Relaxed crystal structures

PtCd2 (P4/mmm), relaxed in r2SCAN:
{"group": "P4/mmm", "cell": {"a": 4.696, "c": 2.938}, "sites": [["Pt", "1a", 0, 0, 0], ["Cd", "2e", 0, 0.5, 0.5]]}

Mg2Pt (I4/mcm), relaxed in PBEsol:
{"group": "I4/mcm", "cell": {"a": 6.312, "c": 5.607}, "sites": [["Pt", "4a", 0, 0, 0.25], ["Mg", "8h", 0.1812, 0.6812, 0]]}

Na2Pt (P6/mmm), relaxed in r2SCAN:
{"group": "P6/mmm", "cell": {"a": 4.814, "c": 2.776}, "sites": [["Pt", "1a", 0, 0, 0], ["Na", "2d", "1/3", "2/3", 0.5]]}

PtZn2 (P4/mmm), relaxed in r2SCAN:
{"group": "P4/mmm", "cell": {"a": 4.331, "c": 2.768}, "sites": [["Pt", "1a", 0, 0, 0], ["Zn", "2e", 0, 0.5, 0.5]]}

Mg2Pt (P4/mmm), relaxed in r2SCAN:
{"group": "P4/mmm", "cell": {"a": 4.545, "c": 2.914}, "sites": [["Pt", "1a", 0, 0, 0], ["Mg", "2e", 0, 0.5, 0.5]]}

PtCd2 (Fm-3m), relaxed in r2SCAN:
{"group": "Fm-3m", "cell": {"a": 6.381}, "sites": [["Pt", "4a", 0, 0, 0], ["Cd", "8c", 0.25, 0.25, 0.25]]}

PtBe2 (I4/mmm), relaxed in PBE:
{"group": "I4/mmm", "cell": {"a": 2.873, "c": 7.665}, "sites": [["Pt", "2a", 0, 0, 0], ["Be", "4e", 0, 0, 0.3263]]}
